Relaxed crystal structures

Na3BaLaO4 (P21/m), relaxed in r2SCAN:
{"group": "P2_1/m", "cell": {"a": 6.536, "b": 7.741, "c": 6.062, "beta": 86.47}, "sites": [["La", "2a", 0, 0, 0], ["Ba", "2e", 0.4999, 0.25, -0.0486], ["Na", "2e", 0.1608, 0.75, 0.5923], ["Na", "4f", 0.6875, -0.0605, 0.583], ["O", "2e", 0.1435, 0.25, 0.2011], ["O", "2e", 0.1301, 0.75, 0.2176], ["O", "4f", 0.6728, 0.0241, 0.2319]]}

Na4BaO3 (R-3m), relaxed in r2SCAN:
{"group": "R-3m", "cell": {"a": 3.903, "c": 28.574}, "sites": [["Ba", "3a", 0, 0, 0], ["Na", "6c", 0, 0, 0.4174], ["Na", "6c", 0, 0, 0.1946], ["O", "6c", 0, 0, 0.2782], ["O", "3b", 0, 0, 0.5]]}

Na4BaSrO4 (P-3m1), relaxed in r2SCAN:
{"group": "P-3m1", "cell": {"a": 3.829, "c": 12.524}, "sites": [["Ba", "1a", 0, 0, 0], ["Sr", "1b", 0, 0, 0.5], ["Na", "2d", "1/3", "2/3", 0.3204], ["Na", "2d", "1/3", "2/3", 0.8044], ["O", "2d", "1/3", "2/3", 0.1286], ["O", "2d", "1/3", "2/3", 0.6129]]}

Na10Ba2O7 (P-3m1), relaxed in r2SCAN:
{"group": "P-3m1", "cell": {"a": 3.9, "c": 22.249}, "sites": [["Ba", "2d", "1/3", "2/3", 0.9279], ["Na", "2c", 0, 0, 0.1804], ["Na", "2d", "1/3", "2/3", 0.2506], ["Na", "2d", "1/3", "2/3", 0.678], ["Na", "2c", 0, 0, 0.3933], ["Na", "2d", "1/3", "2/3", 0.4644], ["O", "1a", 0, 0, 0], ["O", "2d", "1/3", "2/3", 0.1432], ["O", "2c", 0, 0, 0.2865], ["O", "2d", "1/3", "2/3", 0.5712]]}

Na3BaLaO4 (P21/m), relaxed in r2SCAN:
{"group": "P2_1/m", "cell": {"a": 6.681, "b": 7.664, "c": 6.051, "beta": 89.34}, "sites": [["La", "2e", 0.0062, 0.25, 0.0285], ["Ba", "2b", 0.5, 0, 0], ["Na", "2e", 0.3424, 0.75, 0.3905], ["Na", "4f", 0.1779, 0.0368, 0.5879], ["O", "4f", 0.1377, -0.0226, 0.2154], ["O", "2e", 0.7136, 0.25, 0.2417], ["O", "2e", 0.6739, 0.75, 0.2173]]}

Na3BaLaO4 (P21/m), relaxed in r2SCAN:
{"group": "P2_1/m", "cell": {"a": 6.676, "b": 3.749, "c": 12.361, "beta": 91.01}, "sites": [["Ba", "2e", 0.75, 0.25, 0.0164], ["La", "2e", 0.7438, 0.25, 0.5155], ["Na", "2e", 0.1156, 0.25, 0.2001], ["Na", "2e", 0.5206, 0.75, 0.2155], ["Na", "2e", 0.8876, 0.75, 0.3124], ["O", "2e", 0.9313, 0.75, 0.1379], ["O", "2e", 0.418, 0.25, 0.1236], ["O", "2e", 0.054, 0.25, 0.401], ["O", "2e", 0.6001, 0.75, 0.4158]]}

Na3BaLaO4 (Cm), relaxed in r2SCAN:
{"group": "Im", "cell": {"a": 6.849, "b": 3.768, "c": 12.169, "beta": 92.59}, "sites": [["La", "2a", 0, 0, 0], ["Ba", "2a", -0.0063, 0, 0.4932], ["Na", "2a", 0.6246, 0, 0.2909], ["Na", "2a", 0.3479, 0, 0.6948], ["Na", "2a", 0.7486, 0, 0.7716], ["O", "2a", 0.6372, 0, 0.5973], ["O", "2a", 0.338, 0, 0.3844], ["O", "2a", 0.7089, 0, 0.1081], ["O", "2a", 0.276, 0, 0.8772]]}

Na3BaAcO4 (Cm), relaxed in r2SCAN:
{"group": "Im", "cell": {"a": 6.918, "b": 3.848, "c": 12.314, "beta": 92.76}, "sites": [["Ac", "2a", 0, 0, 0], ["Ba", "2a", -0.007, 0, 0.4925], ["Na", "2a", 0.6223, 0, 0.2889], ["Na", "2a", 0.3428, 0, 0.6948], ["Na", "2a", 0.7427, 0, 0.7727], ["O", "2a", 0.6393, 0, 0.6005], ["O", "2a", 0.3349, 0, 0.3826], ["O", "2a", 0.7013, 0, 0.1088], ["O", "2a", 0.2824, 0, 0.8754]]}

Na3BaAcO4 (P1), relaxed in r2SCAN:
{"group": "P1", "cell": {"a": 6.71, "b": 7.862, "c": 7.247, "alpha": 75.38, "beta": 61.37, "gamma": 90.01}, "sites": [["Ac", "1a", 0, 0, 0], ["Ac", "1a", 0.0115, 0.499, -0.0333], ["Ba", "1a", 0.5087, 0.2567, -0.0414], ["Ba", "1a", 0.4731, 0.7545, 0.0266], ["O", "1a", 0.0271, 0.2144, 0.2119], ["O", "1a", 0.0147, 0.6704, 0.2207], ["O", "1a", 0.5897, 0.9534, 0.22], ["O", "1a", 0.5697, 0.4443, 0.1938], ["O", "1a", 0.9578, 0.8069, 0.7736], ["O", "1a", 0.9573, 0.2846, 0.7653], ["O", "1a", 0.4478, 0.0354, 0.7585], ["O", "1a", 0.4434, 0.5801, 0.7578], ["Na", "1a", 0.1538, 0.3907, 0.3925], ["Na", "1a", 0.8811, 0.0619, 0.579], ["Na", "1a", 0.8586, 0.672, 0.575], ["Na", "1a", 0.3632, 0.8544, 0.5846], ["Na", "1a", 0.5993, 0.1828, 0.3953], ["Na", "1a", 0.609, 0.5956, 0.4022]]}

Na3BaLaO4 (C2/m), relaxed in r2SCAN:
{"group": "C2/m", "cell": {"a": 13.7, "b": 3.77, "c": 13.683, "beta": 117.45}, "sites": [["Ba", "2b", 0, 0.5, 0], ["Ba", "2d", 0, 0.5, 0.5], ["La", "4i", 0.006, 0, 0.2498], ["O", "4i", 0.6041, 0, 0.2298], ["O", "4i", 0.3915, 0, 0.273], ["O", "4i", 0.1167, 0, 0.4535], ["O", "4i", 0.8856, 0, 0.0535], ["Na", "4i", 0.7799, 0, 0.2649], ["Na", "4i", 0.2957, 0, 0.0828], ["Na", "4i", 0.6991, 0, 0.4232]]}

Na3BaYO4 (Cm), relaxed in r2SCAN:
{"group": "Im", "cell": {"a": 6.737, "b": 3.611, "c": 11.977, "beta": 92.52}, "sites": [["Y", "2a", 0, 0, 0], ["Ba", "2a", -0.0058, 0, 0.4951], ["Na", "2a", 0.625, 0, 0.2913], ["Na", "2a", 0.3576, 0, 0.6975], ["Na", "2a", 0.7568, 0, 0.7702], ["O", "2a", 0.634, 0, 0.5935], ["O", "2a", 0.3447, 0, 0.3887], ["O", "2a", 0.7242, 0, 0.1068], ["O", "2a", 0.2631, 0, 0.8814]]}
